Relaxed point defects in S8O (Pca21)

Each is one defect in a periodic cell, named by the atoms that it adds and removes. Nearby atoms may have rearranged, and its site needn't be the most stable one. Unless it was free, the lattice is the bulk crystal's, which may come from another functional.

One interstitial Si atom (O8S64Si, charge +2), loosely relaxed in r2SCAN+rVV10:
73
Lattice="0 8.0104 -7.9094 0 -8.0104 -7.9094 -13.1763 0 0" pbc="T T T"
S -4.6 -0.217 -15.107
S -11.133 -0.101 -14.71
O -8.896 -1.549 -13.386
O -2.548 1.403 -12.942
S -5.285 -2.574 -12.798
S -12.014 2.506 -12.721
S -9.598 -1.498 -12.085
S -12.73 -3.706 -11.899
S -6.81 0.241 -11.944
S -6.204 3.749 -11.934
S -0.312 -0.219 -11.705
S -3.219 1.441 -11.506
S -5.31 -1.091 -11.387
S -2.664 -4.57 -11.15
S -11.965 1.099 -11.224
S -9.309 4.54 -11.167
S -9.151 -3.434 -11.081
S -2.782 3.501 -10.987
S -8.43 -0.075 -10.835
S -1.845 0.092 -10.483
O -10.746 -1.432 -9.394
O -4.1 1.576 -9.376
O -10.75 6.484 -9.387
S -7.599 -5.324 -8.793
S -7.812 2.573 -8.803
S -1.145 5.473 -8.779
S -11.435 -4.298 -8.653
S -1.254 -2.521 -8.748
S -5.021 4.365 -8.569
S -11.533 3.638 -8.524
S -3.571 -6.761 -8.425
S -4.723 -3.635 -8.386
S -0.295 -4.231 -8.164
S -10.015 -1.406 -8.111
S -9.998 6.498 -8.117
S -6.412 7.722 -8.075
S -6.25 -0.188 -7.973
S -3.415 1.549 -8.03
S -0.359 3.776 -7.967
S -7.012 4.258 -7.985
S -12.748 -7.771 -7.909
S -6.744 -3.693 -7.933
S -12.874 0.245 -7.809
S -7.644 -6.806 -7.366
S -7.745 1.119 -7.369
S -1.09 6.93 -7.349
S -10.43 -3.416 -7.192
S -1.142 -1.147 -7.237
S -3.878 3.523 -7.168
S -10.438 4.547 -7.132
S -3.929 -4.938 -7.04
S -4.62 0.118 -6.872
S -11.202 -0.077 -6.788
Si -1.62 -5.753 -6.173
O -8.945 -1.519 -5.485
O -2.304 1.582 -5.543
S -5.344 -2.6 -4.846
S -11.874 2.638 -4.783
S -8.184 -4.37 -4.637
S -1.666 -3.773 -4.59
S -8.076 3.632 -4.558
S -1.547 4.405 -4.583
S -3.06 1.501 -4.273
S -9.665 -1.469 -4.193
S -12.79 -3.773 -4.073
S -0.205 -0.191 -4.016
S -6.848 0.227 -4.015
S -6.07 3.765 -4.029
S -5.372 -1.115 -3.441
S -11.955 1.165 -3.365
S -1.927 0.034 -3.031
S -8.48 -0.094 -2.921
O -4.398 1.517 -1.701

One interstitial Si atom (O8S64Si, charge +4), relaxed in r2SCAN+rVV10:
73
Lattice="0 8.0104 -7.9094 0 -8.0104 -7.9094 -13.1763 0 0" pbc="T T T"
S -11.246 -0.11 -15.02
S -4.808 0.119 -14.826
O -8.918 -1.574 -13.488
O -2.517 1.251 -13.302
S -5.381 -2.689 -12.704
S -12.19 2.495 -12.682
S -9.679 -1.489 -12.229
S -3.193 1.125 -12.004
S -12.663 -3.739 -11.906
S -6.822 0.171 -11.888
S -0.316 -0.383 -11.844
S -4.925 3.718 -11.71
S -5.413 -1.225 -11.276
S -12.098 1.025 -11.279
S -9.313 -3.417 -11.153
S -9.522 4.355 -11.215
S -2.587 -4.552 -11.087
S -2.867 3.342 -11.042
S -8.547 -0.063 -10.924
S -1.957 -0.075 -10.727
O -10.97 -1.428 -9.466
O -4.189 1.559 -9.362
S -7.702 2.573 -8.835
S -1.377 5.415 -8.786
S -1.101 -2.635 -8.695
S -11.728 3.631 -8.658
S -8.348 -5.329 -8.461
S -4.919 -3.615 -8.374
S -4.924 4.401 -8.364
S -11.487 -4.407 -8.326
S -10.207 -1.066 -8.274
S -10.055 6.463 -8.295
S -3.546 -6.617 -8.239
S -3.464 1.481 -8.069
S -7.48 -3.484 -7.953
S -6.253 -0.26 -7.953
S -0.518 3.757 -7.975
S -6.968 4.25 -7.952
S -0.318 -4.345 -7.909
S -13.117 0.318 -7.923
S -7.729 1.102 -7.405
S -10.515 4.523 -7.351
S -1.241 6.906 -7.397
S -3.886 -4.632 -7.165
S -1.055 -1.215 -7.185
S -7.938 -6.8 -7.119
S -11.238 0.32 -7.114
S -3.904 3.381 -6.997
S -10.851 -3.159 -6.819
S -4.617 0.023 -6.847
Si -8.757 -3.333 -6.216
O -2.274 1.558 -5.494
O -8.764 -1.825 -5.423
S -11.871 2.606 -4.854
S -4.853 -2.523 -4.694
S -8.239 -4.605 -4.602
S -1.805 -3.763 -4.642
S -8.223 3.579 -4.568
S -1.492 4.403 -4.545
S -2.998 1.504 -4.207
S -9.57 -1.637 -4.016
S -0.176 -0.221 -3.988
S -6.624 0.07 -4.026
S -6.236 3.67 -3.966
S -13.072 -3.861 -3.923
S -11.857 1.115 -3.45
S -5.114 -1.05 -3.223
S -8.303 -0.211 -2.983
S -1.838 0.095 -2.937
O -10.676 -1.592 -1.752
O -4.297 1.552 -1.582
S -12.945 0.172 -0.202
S -6.474 -0.03 -0.048

One interstitial Si atom (O8S64Si), loosely relaxed in r2SCAN+rVV10:
73
Lattice="0 8.0104 -7.9094 0 -8.0104 -7.9094 -13.1763 0 0" pbc="T T T"
S -4.514 0.223 -14.768
S -11.173 -0.257 -14.663
O -8.985 -1.672 -13.267
O -1.82 2.227 -13.334
S -5.433 -2.593 -12.783
S -11.468 2.105 -12.533
S -3.189 2.303 -12.34
S -9.715 -1.643 -11.981
S -6.243 3.644 -11.987
S -12.685 -3.796 -11.875
S -0.245 -0.448 -11.838
S -6.972 0.174 -11.822
S -5.414 -1.116 -11.367
S -2.704 3.932 -11.251
S -2.65 -4.524 -11.14
S -11.939 0.794 -11.071
S -9.274 -3.605 -11.021
S -9.265 4.474 -10.993
S -1.919 -0.285 -10.684
S -8.551 -0.242 -10.688
O -4.425 1.682 -9.434
O -10.715 6.41 -9.357
O -10.869 -1.724 -9.297
S -1.603 -1.753 -9.238
S -5.121 -3.607 -8.778
S -7.801 2.568 -8.756
S -1.167 5.43 -8.836
S -7.865 -5.491 -8.739
S -11.584 3.569 -8.578
S -5.053 4.473 -8.487
S -3.469 -6.44 -8.28
S -3.573 1.606 -8.239
S -11.621 -4.606 -8.066
S -10.075 -1.623 -8.053
S -10.016 6.397 -8.051
S -7.051 -3.759 -8.027
S -0.416 3.71 -8.045
S -12.777 -7.85 -7.856
S -6.263 -0.225 -7.89
S -7.042 4.264 -7.915
S -12.742 0.386 -7.8
S -6.21 7.814 -7.824
S -0.496 -4.227 -7.69
S -1.293 -0.71 -7.499
S -3.905 -4.422 -7.434
S -1.135 6.866 -7.378
S -7.711 -6.894 -7.258
S -7.767 1.097 -7.336
S -3.912 3.539 -7.147
S -10.489 4.413 -7.147
S -10.427 -3.528 -6.934
S -4.611 0.166 -6.853
S -11.233 -0.284 -6.693
Si -0.917 -4.388 -5.609
O -2.28 1.545 -5.464
O -8.936 -1.602 -5.353
S -5.557 -2.68 -4.973
S -2.198 -2.795 -4.923
S -11.873 2.54 -4.797
S -1.488 4.351 -4.596
S -8.267 -4.528 -4.493
S -8.198 3.525 -4.539
S -12.489 -4.139 -4.26
S -3.026 1.497 -4.189
S -9.65 -1.567 -4.057
S -6.186 3.708 -4.05
S -0.216 -0.258 -3.897
S -6.856 0.157 -3.915
S -5.376 -1.244 -3.522
S -11.892 1.075 -3.375
S -8.432 -0.221 -2.763
S -1.856 0.157 -2.843
O -4.241 1.491 -1.631

One interstitial Si atom (O8S64Si, charge +1, atomic moments summing to 0.7 μB), loosely relaxed in r2SCAN+rVV10:
73
Lattice="0 8.0104 -7.9094 0 -8.0104 -7.9094 -13.1763 0 0" pbc="T T T"
S -4.527 0.206 -14.765
S -11.2 -0.296 -14.648
O -8.973 -1.696 -13.269
O -1.877 2.235 -13.282
S -5.414 -2.61 -12.771
S -11.462 2.096 -12.54
S -3.133 2.224 -12.243
S -9.695 -1.67 -11.978
S -6.251 3.694 -12.007
S -12.679 -3.81 -11.839
S -0.19 -0.468 -11.837
S -6.956 0.159 -11.819
S -5.393 -1.127 -11.362
S -2.907 4.029 -11.315
S -2.648 -4.527 -11.131
S -11.879 0.768 -11.081
S -9.254 -3.624 -11.013
S -9.273 4.472 -10.991
S -8.534 -0.263 -10.686
S -1.851 -0.265 -10.676
O -4.292 1.821 -9.518
O -10.884 -1.741 -9.277
O -10.713 6.374 -9.34
S -1.64 -1.737 -9.215
S -1.1 5.393 -8.915
S -7.798 2.595 -8.777
S -7.858 -5.496 -8.702
S -5.116 -3.607 -8.716
S -11.537 3.526 -8.558
S -5.072 4.533 -8.477
S -3.487 -6.487 -8.293
S -3.504 1.708 -8.275
S -0.389 3.673 -8.09
S -11.617 -4.622 -8.029
S -7.054 -3.762 -7.985
S -10.087 -1.629 -8.039
S -6.221 -0.179 -7.995
S -10.017 6.373 -8.034
S -12.784 -7.88 -7.867
S -7.054 4.279 -7.9
S -12.73 0.397 -7.802
S -6.249 7.785 -7.78
S -0.517 -4.271 -7.673
S -1.302 -0.681 -7.493
S -3.893 -4.462 -7.405
S -7.738 1.1 -7.383
S -1.143 6.816 -7.444
S -7.719 -6.894 -7.214
S -3.895 3.606 -7.162
S -10.485 4.394 -7.113
S -4.561 0.215 -6.972
S -10.451 -3.527 -6.892
S -11.23 -0.265 -6.691
Si -0.89 -4.411 -5.601
O -2.282 1.574 -5.483
O -8.97 -1.592 -5.348
S -2.209 -2.821 -4.955
S -5.623 -2.617 -5.025
S -11.876 2.531 -4.778
S -1.477 4.363 -4.57
S -8.271 -4.524 -4.492
S -8.168 3.504 -4.522
S -12.543 -4.189 -4.175
S -3.043 1.517 -4.219
S -9.673 -1.566 -4.046
S -6.159 3.696 -4.021
S -0.242 -0.258 -3.917
S -6.914 0.202 -3.934
S -5.404 -1.174 -3.586
S -11.916 1.057 -3.366
S -1.898 0.142 -2.881
S -8.455 -0.22 -2.753
O -4.285 1.475 -1.625

One interstitial Si atom (O8S64Si, charge +3, atomic moments summing to 0.6 μB), loosely relaxed in r2SCAN+rVV10:
73
Lattice="0 8.0104 -7.9094 0 -8.0104 -7.9094 -13.1763 0 0" pbc="T T T"
S -11.272 -0.125 -14.892
S -4.752 0.117 -14.898
O -8.944 -1.612 -13.441
O -2.477 1.231 -13.317
S -5.418 -2.72 -12.769
S -12.218 2.496 -12.685
S -9.675 -1.516 -12.163
S -3.19 1.095 -12.045
S -12.601 -3.742 -11.937
S -6.823 0.147 -11.919
S -0.312 -0.394 -11.832
S -4.988 3.672 -11.746
S -5.416 -1.258 -11.334
S -12.111 1.036 -11.271
S -2.532 -4.562 -11.19
S -9.283 -3.431 -11.082
S -2.923 3.316 -11.083
S -9.665 4.387 -11.141
S -8.52 -0.081 -10.898
S -1.963 -0.089 -10.729
O -10.943 -1.428 -9.433
O -4.199 1.544 -9.377
S -4.628 -3.635 -8.887
S -1.113 -2.616 -8.758
S -7.709 2.569 -8.833
S -1.337 5.417 -8.801
S -11.702 3.64 -8.64
S -4.925 4.393 -8.387
S -3.472 -6.631 -8.262
S -11.531 -4.411 -8.254
S -8.359 -5.146 -8.244
S -10.227 -1.099 -8.202
S -10.06 6.487 -8.187
S -3.457 1.476 -8.091
S -6.486 -7.935 -7.964
S -12.939 -7.836 -8.037
S -6.229 -0.263 -7.962
S -0.504 3.739 -7.998
S -6.967 4.25 -7.964
S -0.39 -4.333 -7.94
S -13.129 0.338 -7.942
S -7.427 -3.323 -7.671
S -3.913 -4.551 -7.375
S -7.716 1.091 -7.413
S -1.236 6.878 -7.38
S -10.521 4.515 -7.291
S -1.106 -1.195 -7.248
S -11.266 0.331 -7.086
S -7.874 -6.692 -7.013
S -3.89 3.381 -7.025
S -4.605 0.034 -6.85
S -10.954 -3.111 -6.779
Si -8.85 -3.284 -6.149
O -2.234 1.503 -5.549
O -8.902 -1.778 -5.325
S -4.922 -2.587 -4.766
S -11.772 2.602 -4.849
S -1.866 -3.815 -4.695
S -1.41 4.371 -4.641
S -8.39 -4.575 -4.521
S -8.26 3.551 -4.54
S -2.938 1.478 -4.247
S -0.106 -0.221 -4.013
S -6.663 0.032 -4.015
S -6.25 3.634 -4.021
S -13.14 -3.871 -3.945
S -9.658 -1.602 -3.911
S -11.802 1.121 -3.437
S -5.113 -1.096 -3.296
S -1.77 0.084 -2.966
S -8.279 -0.263 -2.881
O -4.132 1.458 -1.672
O -10.71 -1.54 -1.628
